Relaxed structures from a DFT study of interstitial Cu at the perfect screw dislocation in Si (Fd-3m)

They can include metastable forms and reference structures, such as a clean host or a free molecule. Learned potentials proposed many of the starting structures, and made any amorphous part.

The defect in the dipole's cell (CuSi576, charge -1), relaxed in r2SCAN:
577
Lattice="20.3435 -18.8596 1.9249 19.8426 18.8596 -1.9245 0 0 15.3992" pbc="T T T"
Si 28.89 9.812 -0.962
Si 13.283 8.969 -0.691
Si 26.657 9.068 -0.74
Si 13.278 6.612 -0.625
Si 15.504 9.773 -0.554
Si 24.412 13.009 -0.579
Si 17.762 5.877 -0.462
Si 24.434 5.929 -0.538
Si 19.98 6.685 -0.453
Si 19.973 9.041 -0.497
Si 22.194 9.846 -0.54
Si 15.505 12.131 -0.523
Si 22.189 12.204 -0.488
Si 17.723 12.934 -0.448
Si 17.79 3.524 -0.32
Si 17.702 15.289 -0.316
Si 19.912 16.106 -0.294
Si 15.736 0.365 -0.026
Si 39.057 0.387 0.008
Si 19.848 18.458 -0.045
Si 13.571 -0.453 0.052
Si 26.689 -0.382 0.064
Si 5.594 0.443 0.082
Si 24.651 -3.509 0.406
Si 13.505 -2.812 0.362
Si 28.81 0.499 0.447
Si 5.483 2.787 0.361
Si 34.518 3.479 0.386
Si 32.295 2.671 0.512
Si 11.319 -3.702 0.645
Si 26.874 -2.708 0.562
Si 7.715 3.508 0.61
Si 11.305 -6.021 0.718
Si 7.71 5.883 0.706
Si 29.146 -6.667 0.845
Si 30.007 6.659 0.837
Si 29.145 -9.032 0.921
Si 30.015 9.02 0.916
Si 9.054 -6.689 1.04
Si 9.925 9.017 0.973
Si 27.763 5.962 1.144
Si 9.925 6.653 1.052
Si 31.362 -5.898 1.181
Si 27.736 3.628 1.192
Si 12.161 9.764 1.19
Si 25.544 9.849 1.23
Si 31.355 -3.519 1.268
Si 14.409 5.844 1.345
Si 25.545 12.213 1.295
Si 6.763 -2.664 1.377
Si 12.204 2.678 1.353
Si 16.631 6.646 1.438
Si 23.32 6.709 1.4
Si 16.626 9.003 1.387
Si 23.316 9.066 1.368
Si 18.847 9.807 1.428
Si 14.382 12.914 1.39
Si 4.544 -3.487 1.498
Si 33.585 -2.797 1.525
Si 25.547 2.784 1.527
Si 14.426 3.487 1.494
Si 21.101 5.905 1.479
Si 18.839 12.162 1.471
Si 21.056 12.97 1.46
Si 10.286 -0.549 1.606
Si 18.913 2.736 1.638
Si 21.123 3.549 1.613
Si 21.029 15.323 1.602
Si 33.484 -0.454 1.828
Si 23.333 -0.385 1.931
Si 2.195 0.416 1.907
Si 12.406 0.354 1.886
Si 18.991 0.386 1.907
Si 25.496 0.432 1.877
Si 35.706 0.362 1.913
Si 16.784 -0.431 1.957
Si 6.674 -0.339 2.029
Si 19.152 -16.121 2.181
Si 21.364 -15.306 2.203
Si 21.281 -3.541 2.214
Si 16.833 -2.784 2.189
Si 21.345 -12.951 2.334
Si 19.088 -6.701 2.341
Si 14.62 -3.591 2.292
Si 23.491 -2.727 2.264
Si 35.649 2.705 2.261
Si 4.357 3.575 2.287
Si 16.878 -12.219 2.373
Si 23.564 -12.148 2.41
Si 16.873 -9.861 2.424
Si 23.565 -9.79 2.443
Si 19.095 -9.057 2.383
Si 14.63 -5.946 2.421
Si 21.306 -5.895 2.353
Si 14.654 -13.02 2.463
Si 25.79 -6.63 2.52
Si 10.155 -2.774 2.512
Si 31.148 3.483 2.549
Si 12.408 -9.096 2.62
Si 25.785 -8.985 2.582
Si 12.414 -6.746 2.629
Si 28.04 -3.496 2.595
Si 28.027 -5.863 2.711
Si 8.812 2.867 2.657
Si 31.145 5.846 2.691
Si 28.766 0.547 2.934
Si 8.709 0.561 2.933
Si 28.892 9.824 2.893
Si 7.934 -5.868 3.031
Si 11.058 5.85 3.044
Si 32.51 -6.744 3.105
Si 28.896 2.864 3.063
Si 26.662 6.7 3.129
Si 26.663 9.062 3.127
Si 7.946 -3.499 3.152
Si 30.249 -2.768 3.219
Si 11.06 3.483 3.186
Si 13.284 6.633 3.229
Si 13.279 8.994 3.161
Si 24.436 5.929 3.321
Si 15.505 9.78 3.295
Si 22.192 9.839 3.307
Si 15.499 12.137 3.326
Si 24.41 12.999 3.259
Si 34.713 -3.59 3.443
Si 17.756 5.869 3.386
Si 19.975 6.677 3.394
Si 19.97 9.034 3.351
Si 22.187 12.197 3.358
Si 17.718 12.94 3.403
Si 36.925 -2.784 3.548
Si 3.395 -2.718 3.48
Si 15.564 2.699 3.477
Si 17.78 3.513 3.526
Si 24.443 3.575 3.45
Si 17.694 15.296 3.536
Si 22.235 2.768 3.561
Si 19.905 16.109 3.56
Si 3.24 -0.378 3.822
Si 36.877 -0.431 3.787
Si 26.736 -0.344 3.772
Si 15.61 0.357 3.834
Si 22.282 0.419 3.838
Si 39.082 0.386 3.836
Si 19.831 18.458 3.831
Si 13.384 -0.46 3.934
Si 20.097 -0.404 3.864
Si 5.405 0.438 3.9
Si 32.492 0.361 3.866
Si 22.49 -16.094 4.102
Si 18.025 -15.344 4.138
Si 17.952 -3.57 4.129
Si 20.163 -2.755 4.11
Si 13.492 -2.804 4.211
Si 30.386 -0.564 4.17
Si 5.469 2.796 4.212
Si 34.514 3.489 4.249
Si 18.003 -12.988 4.276
Si 24.685 -12.931 4.338
Si 20.224 -12.18 4.268
Si 20.218 -9.823 4.31
Si 15.753 -6.728 4.334
Si 22.437 -6.661 4.303
Si 17.971 -5.925 4.259
Si 24.637 -3.493 4.252
Si 13.533 -12.242 4.432
Si 15.753 -9.085 4.365
Si 22.441 -9.019 4.353
Si 24.659 -5.855 4.402
Si 26.855 -2.673 4.378
Si 32.291 2.686 4.388
Si 26.909 -12.152 4.509
Si 13.534 -9.889 4.5
Si 26.911 -9.797 4.522
Si 11.259 -3.527 4.459
Si 7.654 3.683 4.497
Si 11.264 -5.903 4.553
Si 7.669 6.002 4.572
Si 29.149 -6.688 4.697
Si 30.014 6.654 4.682
Si 29.14 -9.046 4.77
Si 9.929 9.023 4.824
Si 30.016 9.016 4.761
Si 9.049 -6.672 4.897
Si 9.921 6.666 4.898
Si 31.402 -6.023 5.017
Si 27.793 5.901 5.02
Si 31.413 -3.704 5.084
Si 27.792 3.534 5.094
Si 12.162 9.768 5.064
Si 25.533 9.867 5.074
Si 25.532 12.222 5.146
Si 6.773 -2.695 5.197
Si 12.214 2.649 5.231
Si 14.409 5.833 5.194
Si 23.312 6.712 5.249
Si 16.627 9 5.235
Si 23.312 9.068 5.217
Si 14.384 12.91 5.249
Si 4.552 -3.504 5.335
Si 14.434 3.47 5.349
Si 21.095 5.908 5.329
Si 16.631 6.641 5.288
Si 18.849 9.806 5.276
Si 18.844 12.163 5.317
Si 21.064 12.973 5.307
Si 33.598 -2.814 5.375
Si 25.569 2.789 5.377
Si 21.04 15.33 5.446
Si 8.69 0.531 5.455
Si 18.905 2.737 5.487
Si 21.114 3.554 5.464
Si 33.661 -0.456 5.695
Si 6.57 -0.372 5.734
Si 18.973 0.386 5.74
Si 25.643 0.446 5.693
Si 16.782 -0.433 5.764
Si 23.433 -0.374 5.775
Si 2.195 0.415 5.807
Si 35.826 0.36 5.768
Si 12.304 0.323 5.88
Si 19.16 -16.124 6.025
Si 21.372 -15.314 6.048
Si 16.827 -2.784 6.031
Si 14.617 -3.594 6.137
Si 21.287 -3.532 6.068
Si 23.501 -2.717 6.12
Si 35.67 2.7 6.104
Si 4.353 3.574 6.142
Si 21.35 -12.958 6.182
Si 16.879 -12.212 6.225
Si 19.096 -9.051 6.235
Si 19.091 -6.695 6.194
Si 21.311 -5.888 6.205
Si 14.657 -13.014 6.322
Si 23.57 -12.155 6.26
Si 16.875 -9.855 6.276
Si 23.564 -9.799 6.292
Si 14.631 -5.948 6.262
Si 12.404 -9.088 6.443
Si 25.791 -9.019 6.425
Si 12.407 -6.731 6.432
Si 25.785 -6.657 6.362
Si 28.004 -3.507 6.411
Si 8.82 2.754 6.363
Si 31.123 3.484 6.423
Si 10.165 -2.883 6.505
Si 31.134 5.852 6.548
Si 28.009 -5.873 6.55
Si 30.381 -0.588 6.665
Si 28.89 9.817 6.739
Si 10.268 -0.578 6.782
Si 7.918 -5.864 6.888
Si 30.254 -2.895 6.927
Si 11.042 5.845 6.888
Si 26.646 6.732 6.948
Si 32.509 -6.74 6.997
Si 7.917 -3.499 7.031
Si 28.903 2.777 7.03
Si 11.028 3.477 7.008
Si 13.285 8.965 7.01
Si 26.654 9.079 6.959
Si 13.279 6.61 7.075
Si 15.505 9.771 7.145
Si 24.413 13.01 7.118
Si 17.763 5.877 7.238
Si 24.432 5.935 7.165
Si 19.981 6.685 7.247
Si 19.973 9.041 7.203
Si 22.195 9.847 7.158
Si 15.506 12.127 7.176
Si 22.19 12.204 7.21
Si 34.71 -3.595 7.299
Si 3.415 -2.719 7.32
Si 15.581 2.707 7.336
Si 24.445 3.581 7.294
Si 17.724 12.932 7.251
Si 36.92 -2.787 7.408
Si 22.236 2.77 7.404
Si 17.791 3.523 7.382
Si 17.703 15.287 7.383
Si 19.913 16.105 7.405
Si 32.402 0.318 7.576
Si 3.37 -0.376 7.68
Si 20.083 -0.401 7.7
Si 26.646 -0.377 7.723
Si 36.87 -0.438 7.681
Si 15.738 0.366 7.677
Si 22.288 0.419 7.657
Si 39.058 0.386 7.709
Si 19.848 18.457 7.656
Si 13.573 -0.452 7.753
Si 5.595 0.443 7.782
Si 28.76 0.552 7.89
Si 22.484 -16.091 7.963
Si 18.037 -15.339 7.983
Si 17.946 -3.563 7.978
Si 20.158 -2.752 7.958
Si 18.01 -12.985 8.123
Si 20.228 -12.179 8.114
Si 17.966 -5.92 8.109
Si 24.64 -3.508 8.1
Si 13.506 -2.811 8.062
Si 5.482 2.787 8.061
Si 34.52 3.471 8.085
Si 24.687 -12.931 8.197
Si 20.221 -9.824 8.158
Si 15.75 -9.081 8.216
Si 22.442 -9.02 8.201
Si 15.746 -6.724 8.185
Si 22.436 -6.664 8.152
Si 24.659 -5.867 8.246
Si 26.859 -2.703 8.243
Si 32.302 2.646 8.203
Si 13.524 -12.229 8.284
Si 13.522 -9.864 8.347
Si 11.32 -3.7 8.345
Si 7.715 3.508 8.31
Si 26.903 -12.132 8.407
Si 26.907 -9.782 8.399
Si 11.306 -6.019 8.418
Si 7.71 5.883 8.406
Si 29.144 -6.675 8.542
Si 30.016 6.673 8.539
Si 29.143 -9.038 8.621
Si 30.021 9.031 8.616
Si 9.054 -6.685 8.74
Si 9.926 9.016 8.673
Si 9.925 6.652 8.752
Si 31.367 -5.926 8.875
Si 27.749 3.694 8.915
Si 27.762 6.012 8.855
Si 12.162 9.759 8.892
Si 25.543 9.856 8.93
Si 31.362 -3.56 8.952
Si 14.409 5.846 9.047
Si 25.544 12.219 8.995
Si 6.763 -2.664 9.076
Si 12.204 2.679 9.053
Si 16.631 6.647 9.138
Si 23.319 6.714 9.101
Si 16.626 9.003 9.087
Si 23.316 9.071 9.067
Si 18.847 9.808 9.128
Si 14.384 12.908 9.09
Si 4.544 -3.487 9.196
Si 33.585 -2.811 9.226
Si 25.567 2.812 9.225
Si 14.425 3.488 9.196
Si 21.102 5.908 9.18
Si 18.84 12.162 9.171
Si 21.057 12.969 9.159
Si 10.286 -0.548 9.305
Si 18.916 2.738 9.341
Si 21.127 3.552 9.317
Si 21.029 15.323 9.301
Si 33.48 -0.468 9.519
Si 23.358 -0.373 9.636
Si 2.195 0.416 9.607
Si 12.406 0.355 9.586
Si 18.991 0.388 9.617
Si 35.703 0.354 9.612
Si 25.525 0.462 9.576
Si 16.784 -0.429 9.662
Si 6.674 -0.339 9.729
Si 19.153 -16.122 9.88
Si 21.364 -15.306 9.903
Si 21.285 -3.536 9.915
Si 16.835 -2.782 9.89
Si 21.344 -12.951 10.034
Si 19.091 -6.698 10.041
Si 14.622 -3.588 9.993
Si 23.497 -2.718 9.964
Si 35.651 2.699 9.96
Si 4.357 3.576 9.986
Si 16.879 -12.22 10.072
Si 23.563 -12.149 10.11
Si 16.874 -9.861 10.124
Si 23.563 -9.791 10.143
Si 19.096 -9.056 10.082
Si 14.632 -5.943 10.121
Si 21.31 -5.891 10.053
Si 14.655 -13.025 10.161
Si 25.787 -6.633 10.216
Si 10.155 -2.772 10.212
Si 31.167 3.485 10.242
Si 12.414 -9.089 10.32
Si 25.783 -8.987 10.28
Si 12.417 -6.74 10.329
Si 28.021 -3.503 10.279
Si 28.022 -5.869 10.406
Si 28.825 0.566 10.401
Si 8.811 2.868 10.357
Si 31.154 5.849 10.389
Si 8.709 0.561 10.632
Si 28.893 9.829 10.594
Si 7.935 -5.866 10.731
Si 28.919 2.872 10.745
Si 11.058 5.85 10.745
Si 32.512 -6.75 10.807
Si 26.658 6.725 10.839
Si 26.661 9.08 10.833
Si 7.946 -3.497 10.852
Si 30.239 -2.816 10.879
Si 11.059 3.484 10.886
Si 13.283 6.635 10.931
Si 13.278 8.997 10.866
Si 24.437 5.94 11.022
Si 15.505 9.781 10.997
Si 22.191 9.842 11.008
Si 15.5 12.136 11.028
Si 24.409 12.999 10.96
Si 34.715 -3.597 11.142
Si 17.755 5.871 11.086
Si 19.975 6.68 11.094
Si 19.97 9.036 11.051
Si 22.187 12.198 11.058
Si 17.719 12.94 11.103
Si 36.926 -2.787 11.246
Si 3.396 -2.719 11.179
Si 15.564 2.7 11.177
Si 17.78 3.515 11.226
Si 24.456 3.587 11.152
Si 17.694 15.296 11.236
Si 22.248 2.772 11.261
Si 19.905 16.108 11.26
Si 26.832 -0.329 11.449
Si 3.24 -0.378 11.522
Si 36.874 -0.435 11.486
Si 15.607 0.358 11.535
Si 22.309 0.423 11.546
Si 39.079 0.384 11.536
Si 19.831 18.458 11.531
Si 13.382 -0.459 11.634
Si 20.115 -0.4 11.568
Si 5.405 0.438 11.6
Si 32.506 0.356 11.565
Si 30.392 -0.589 11.671
Si 22.49 -16.094 11.802
Si 18.026 -15.347 11.837
Si 17.956 -3.567 11.83
Si 20.169 -2.752 11.811
Si 24.648 -3.483 11.949
Si 13.492 -2.803 11.911
Si 5.469 2.796 11.912
Si 34.517 3.484 11.946
Si 18.004 -12.989 11.976
Si 24.685 -12.93 12.038
Si 20.224 -12.18 11.968
Si 20.22 -9.821 12.01
Si 15.757 -6.725 12.033
Si 22.442 -6.655 12.003
Si 17.975 -5.922 11.96
Si 13.54 -12.241 12.131
Si 15.757 -9.082 12.064
Si 22.443 -9.015 12.053
Si 24.667 -5.848 12.1
Si 26.871 -2.663 12.077
Si 32.294 2.68 12.086
Si 26.909 -12.15 12.209
Si 13.538 -9.887 12.199
Si 26.911 -9.795 12.222
Si 11.259 -3.525 12.159
Si 7.655 3.685 12.197
Si 11.266 -5.9 12.253
Si 7.669 6.004 12.271
Si 29.148 -6.684 12.395
Si 30.022 6.653 12.382
Si 29.141 -9.043 12.468
Si 9.929 9.028 12.524
Si 30.019 9.016 12.459
Si 9.05 -6.667 12.598
Si 9.921 6.669 12.597
Si 31.401 -6.016 12.714
Si 27.802 5.904 12.715
Si 31.415 -3.694 12.773
Si 27.811 3.525 12.791
Si 12.158 9.78 12.766
Si 25.532 9.87 12.781
Si 25.531 12.224 12.85
Si 6.772 -2.695 12.897
Si 12.213 2.649 12.93
Si 14.408 5.833 12.894
Si 16.627 9.001 12.936
Si 23.311 9.07 12.918
Si 14.384 12.914 12.95
Si 4.551 -3.503 13.036
Si 14.433 3.471 13.048
Si 21.095 5.91 13.028
Si 16.631 6.642 12.989
Si 23.312 6.714 12.951
Si 18.849 9.808 12.976
Si 18.844 12.165 13.017
Si 21.064 12.973 13.008
Si 33.602 -2.816 13.071
Cu 28.929 0.645 13.097
Si 25.583 2.799 13.078
Si 21.039 15.33 13.147
Si 8.69 0.532 13.154
Si 18.907 2.738 13.184
Si 21.117 3.555 13.161
Si 33.655 -0.463 13.401
Si 6.57 -0.371 13.434
Si 18.975 0.386 13.436
Si 25.731 0.461 13.407
Si 16.784 -0.433 13.461
Si 23.49 -0.371 13.472
Si 2.195 0.415 13.506
Si 35.821 0.359 13.466
Si 12.301 0.324 13.58
Si 19.159 -16.125 13.725
Si 21.372 -15.314 13.748
Si 16.828 -2.784 13.73
Si 14.617 -3.594 13.837
Si 21.298 -3.526 13.768
Si 23.518 -2.714 13.823
Si 35.668 2.699 13.806
Si 4.354 3.575 13.842
Si 21.351 -12.958 13.882
Si 16.879 -12.214 13.925
Si 19.098 -9.05 13.935
Si 19.095 -6.693 13.894
Si 21.316 -5.884 13.905
Si 14.657 -13.017 14.022
Si 23.57 -12.154 13.96
Si 16.876 -9.856 13.976
Si 23.566 -9.797 13.992
Si 14.632 -5.948 13.961
Si 12.406 -9.088 14.142
Si 25.793 -9.015 14.124
Si 12.408 -6.731 14.131
Si 25.789 -6.652 14.062
Si 28.003 -3.499 14.111
Si 8.82 2.755 14.063
Si 31.122 3.468 14.108
Si 28.013 -5.866 14.249
Si 10.164 -2.883 14.205
Si 31.131 5.838 14.25
Si 10.267 -0.577 14.483
Si 30.383 -0.567 14.515
Si 7.918 -5.863 14.589
Si 30.255 -2.882 14.609
Si 11.041 5.846 14.587
Si 26.651 6.719 14.646
Si 32.504 -6.723 14.701
Si 7.916 -3.498 14.731
Si 28.934 2.657 14.701
Si 11.028 3.478 14.707
Si 34.711 -3.592 15
Si 3.414 -2.719 15.021
Si 15.581 2.706 15.034
Si 24.444 3.577 14.995
Si 36.92 -2.784 15.107
Si 22.235 2.768 15.1
Si 22.301 0.417 15.343
Si 32.423 0.353 15.282
Si 3.37 -0.376 15.38
Si 20.091 -0.403 15.388
Si 36.868 -0.435 15.381
Si 22.485 -16.091 15.662
Si 18.035 -15.34 15.683
Si 17.946 -3.564 15.676
Si 20.16 -2.753 15.655
Si 18.009 -12.986 15.824
Si 20.228 -12.18 15.814
Si 17.966 -5.921 15.808
Si 24.688 -12.929 15.897
Si 20.221 -9.824 15.857
Si 15.748 -9.084 15.915
Si 22.442 -9.02 15.901
Si 15.745 -6.726 15.884
Si 22.439 -6.664 15.853
Si 24.662 -5.866 15.949
Si 13.52 -12.235 15.982
Si 13.519 -9.87 16.046
Si 26.904 -12.129 16.107
Si 26.909 -9.778 16.1
